Relaxed structures from a DFT study of TaNCl3 adsorbed on N-terminated ε-TaN(10-11)

They can include metastable forms and reference structures, such as a clean host or a free molecule. Learned potentials proposed many of the starting structures, and made any amorphous part.

A slab (Cl3N49Ta49), relaxed in rev-vdW-DF2 with the first 56 atoms held:
101
Lattice="10.7408 0 0 0 10.4199 0 0 0 27.5" pbc="T T F"
N 3.712 1.023 6
N 9.083 3.628 6
N 3.712 6.233 6
N 9.083 8.838 6
Ta 5.541 0 6.553
Ta 0.17 2.605 6.553
Ta 5.541 5.21 6.553
Ta 0.17 7.815 6.553
Ta 2.224 0 6.961
N 7.594 0.559 6.961
Ta 7.594 2.605 6.961
N 2.224 3.164 6.961
Ta 2.224 5.21 6.961
N 7.594 5.769 6.961
Ta 7.594 7.815 6.961
N 2.224 8.374 6.961
Ta 9.648 0 7.369
Ta 4.277 2.605 7.369
Ta 9.648 5.21 7.369
Ta 4.277 7.815 7.369
N 0.735 1.023 7.922
N 6.106 3.628 7.922
N 0.735 6.233 7.922
N 6.106 8.838 7.922
N 5.292 1.023 8.447
N 10.662 3.628 8.447
N 5.292 6.233 8.447
N 10.662 8.838 8.447
Ta 7.12 0 9
Ta 1.75 2.605 9
Ta 7.12 5.21 9
Ta 1.75 7.815 9
Ta 3.803 0 9.408
N 9.174 0.559 9.408
Ta 9.174 2.605 9.408
N 3.803 3.164 9.408
Ta 3.803 5.21 9.408
N 9.174 5.769 9.408
Ta 9.174 7.815 9.408
N 3.803 8.374 9.408
Ta 0.486 0 9.816
Ta 5.857 2.605 9.816
Ta 0.486 5.21 9.816
Ta 5.857 7.815 9.816
N 2.315 1.023 10.369
N 7.685 3.628 10.369
N 2.315 6.233 10.369
N 7.685 8.838 10.369
N 6.872 1.023 10.894
N 1.501 3.628 10.894
N 6.872 6.233 10.894
N 1.501 8.838 10.894
Ta 8.7 0 11.447
Ta 3.33 2.605 11.447
Ta 8.7 5.21 11.447
Ta 3.33 7.815 11.447
N 0.015 0.551 11.847
N 5.378 3.156 11.838
N 0.01 5.772 11.841
Ta 5.398 10.398 11.848
Ta 0.031 2.59 11.858
Ta 5.38 5.202 11.865
Ta 0.023 7.813 11.866
N 5.387 8.359 11.86
Ta 7.436 2.599 12.262
Ta 2.054 5.203 12.295
Ta 7.444 7.826 12.273
Ta 2.072 10.415 12.264
N 3.911 1.013 12.779
N 9.266 3.622 12.783
N 3.882 6.236 12.813
N 9.269 8.845 12.799
N 8.425 1.012 13.337
N 3.043 8.808 13.336
N 3.067 3.579 13.382
N 8.389 6.216 13.357
Ta 10.351 0.018 13.921
Ta 5.003 2.598 13.897
Ta 10.258 5.219 13.864
Ta 4.997 7.825 13.929
Ta 6.842 5.175 14.247
Ta 6.877 0.003 14.269
N 1.656 0.568 14.318
Ta 1.518 2.553 14.297
N 7.018 3.167 14.326
Ta 1.53 7.85 14.339
N 7.009 8.415 14.327
N 1.585 5.765 14.37
Ta 3.746 0.018 14.581
Ta 9.108 2.628 14.586
Ta 3.748 5.2 14.668
Ta 9.087 7.845 14.661
N 0.015 8.864 15.131
N 5.38 0.99 15.152
N 5.38 6.179 15.165
N 0.025 3.62 15.277
N 9.878 6.281 15.742
Ta 0.63 5.285 16.341
Cl 2.886 3.692 16.56
Cl 2.17 7.121 16.927
Cl 10.714 4.613 18.471

A slab (Cl3N49Ta49), relaxed in rev-vdW-DF2 with the first 56 atoms held:
101
Lattice="10.7408 0 0 0 10.4199 0 0 0 27.5" pbc="T T F"
N 3.712 1.023 6
N 9.083 3.628 6
N 3.712 6.233 6
N 9.083 8.838 6
Ta 5.541 0 6.553
Ta 0.17 2.605 6.553
Ta 5.541 5.21 6.553
Ta 0.17 7.815 6.553
Ta 2.224 0 6.961
N 7.594 0.559 6.961
Ta 7.594 2.605 6.961
N 2.224 3.164 6.961
Ta 2.224 5.21 6.961
N 7.594 5.769 6.961
Ta 7.594 7.815 6.961
N 2.224 8.374 6.961
Ta 9.648 0 7.369
Ta 4.277 2.605 7.369
Ta 9.648 5.21 7.369
Ta 4.277 7.815 7.369
N 0.735 1.023 7.922
N 6.106 3.628 7.922
N 0.735 6.233 7.922
N 6.106 8.838 7.922
N 5.292 1.023 8.447
N 10.662 3.628 8.447
N 5.292 6.233 8.447
N 10.662 8.838 8.447
Ta 7.12 0 9
Ta 1.75 2.605 9
Ta 7.12 5.21 9
Ta 1.75 7.815 9
Ta 3.803 0 9.408
N 9.174 0.559 9.408
Ta 9.174 2.605 9.408
N 3.803 3.164 9.408
Ta 3.803 5.21 9.408
N 9.174 5.769 9.408
Ta 9.174 7.815 9.408
N 3.803 8.374 9.408
Ta 0.486 0 9.816
Ta 5.857 2.605 9.816
Ta 0.486 5.21 9.816
Ta 5.857 7.815 9.816
N 2.315 1.023 10.369
N 7.685 3.628 10.369
N 2.315 6.233 10.369
N 7.685 8.838 10.369
N 6.872 1.023 10.894
N 1.501 3.628 10.894
N 6.872 6.233 10.894
N 1.501 8.838 10.894
Ta 8.7 0 11.447
Ta 3.33 2.605 11.447
Ta 8.7 5.21 11.447
Ta 3.33 7.815 11.447
Ta 5.379 0.003 11.849
Ta 0.023 2.586 11.85
N 5.381 8.384 11.839
N 0.019 0.545 11.863
N 5.377 3.148 11.853
Ta 5.397 5.191 11.862
N 0.007 5.765 11.855
Ta 0.009 7.808 11.86
Ta 2.071 0 12.279
Ta 7.439 2.597 12.255
Ta 2.073 5.209 12.272
Ta 7.439 7.825 12.261
N 3.886 1.017 12.809
N 9.276 3.62 12.787
N 3.916 6.232 12.817
N 9.264 8.842 12.812
N 8.428 1.013 13.309
N 3.044 3.616 13.359
N 8.418 6.21 13.365
N 3.018 8.792 13.383
Ta 4.957 2.597 13.93
Ta 10.333 5.213 13.929
Ta 4.955 7.833 13.884
Ta 10.349 10.416 13.938
Ta 6.881 0.048 14.237
Ta 6.925 5.119 14.234
N 6.957 8.475 14.208
N 1.623 0.581 14.333
Ta 1.499 2.597 14.273
N 7.008 3.124 14.316
N 1.6 5.794 14.284
Ta 1.437 7.788 14.252
Ta 9.098 2.631 14.592
Ta 3.693 0.001 14.677
Ta 3.691 5.217 14.653
Ta 9.022 7.851 14.702
N 5.389 0.986 15.135
N 0.007 3.581 15.152
N 5.498 6.167 15.201
N 10.695 8.773 15.172
N 4.396 8.784 15.808
Ta 5.055 7.343 16.767
Cl 7.729 7.44 16.88
Cl 3.204 5.785 17.108
Cl 5.257 7.824 19.044

A slab (Cl3N49Ta49), relaxed in rev-vdW-DF2 with the first 56 atoms held:
101
Lattice="10.7408 0 0 0 10.4199 0 0 0 27.5" pbc="T T F"
N 3.712 1.023 6
N 9.083 3.628 6
N 3.712 6.233 6
N 9.083 8.838 6
Ta 5.541 0 6.553
Ta 0.17 2.605 6.553
Ta 5.541 5.21 6.553
Ta 0.17 7.815 6.553
Ta 2.224 0 6.961
N 7.594 0.559 6.961
Ta 7.594 2.605 6.961
N 2.224 3.164 6.961
Ta 2.224 5.21 6.961
N 7.594 5.769 6.961
Ta 7.594 7.815 6.961
N 2.224 8.374 6.961
Ta 9.648 0 7.369
Ta 4.277 2.605 7.369
Ta 9.648 5.21 7.369
Ta 4.277 7.815 7.369
N 0.735 1.023 7.922
N 6.106 3.628 7.922
N 0.735 6.233 7.922
N 6.106 8.838 7.922
N 5.292 1.023 8.447
N 10.662 3.628 8.447
N 5.292 6.233 8.447
N 10.662 8.838 8.447
Ta 7.12 0 9
Ta 1.75 2.605 9
Ta 7.12 5.21 9
Ta 1.75 7.815 9
Ta 3.803 0 9.408
N 9.174 0.559 9.408
Ta 9.174 2.605 9.408
N 3.803 3.164 9.408
Ta 3.803 5.21 9.408
N 9.174 5.769 9.408
Ta 9.174 7.815 9.408
N 3.803 8.374 9.408
Ta 0.486 0 9.816
Ta 5.857 2.605 9.816
Ta 0.486 5.21 9.816
Ta 5.857 7.815 9.816
N 2.315 1.023 10.369
N 7.685 3.628 10.369
N 2.315 6.233 10.369
N 7.685 8.838 10.369
N 6.872 1.023 10.894
N 1.501 3.628 10.894
N 6.872 6.233 10.894
N 1.501 8.838 10.894
Ta 8.7 0 11.447
Ta 3.33 2.605 11.447
Ta 8.7 5.21 11.447
Ta 3.33 7.815 11.447
Ta 0.021 2.596 11.848
N 5.376 3.163 11.846
Ta 0.024 7.799 11.849
N 5.383 8.374 11.848
N 0.011 0.558 11.856
Ta 5.392 5.199 11.858
N 0.018 5.758 11.859
Ta 5.387 10.417 11.865
Ta 2.07 0.001 12.263
Ta 7.43 2.595 12.261
Ta 2.072 5.208 12.281
Ta 7.446 7.818 12.255
N 3.903 1.035 12.815
N 9.273 3.621 12.791
N 3.901 6.228 12.795
N 9.278 8.833 12.782
N 8.406 0.989 13.346
N 8.424 6.219 13.324
N 3.041 8.8 13.346
N 3.01 3.586 13.389
Ta 10.334 0.016 13.925
Ta 4.962 2.631 13.911
Ta 10.36 5.218 13.939
Ta 4.993 7.816 13.909
N 1.599 0.558 14.277
N 6.992 3.194 14.297
Ta 6.901 5.22 14.254
N 1.642 5.813 14.33
Ta 1.482 7.819 14.266
N 7.014 8.416 14.299
Ta 6.858 10.412 14.274
Ta 1.51 2.552 14.404
Ta 9.075 2.657 14.6
Ta 9.094 7.856 14.591
Ta 3.676 10.387 14.644
Ta 3.716 5.237 14.663
N 5.425 6.22 15.115
N 10.67 3.609 15.162
N 10.732 8.799 15.156
N 5.402 1.007 15.297
N 4.41 3.645 15.748
Ta 4.298 2.012 16.665
Cl 1.921 2.573 17.006
Cl 3.283 10.053 17.064
Cl 5.607 2.01 18.581
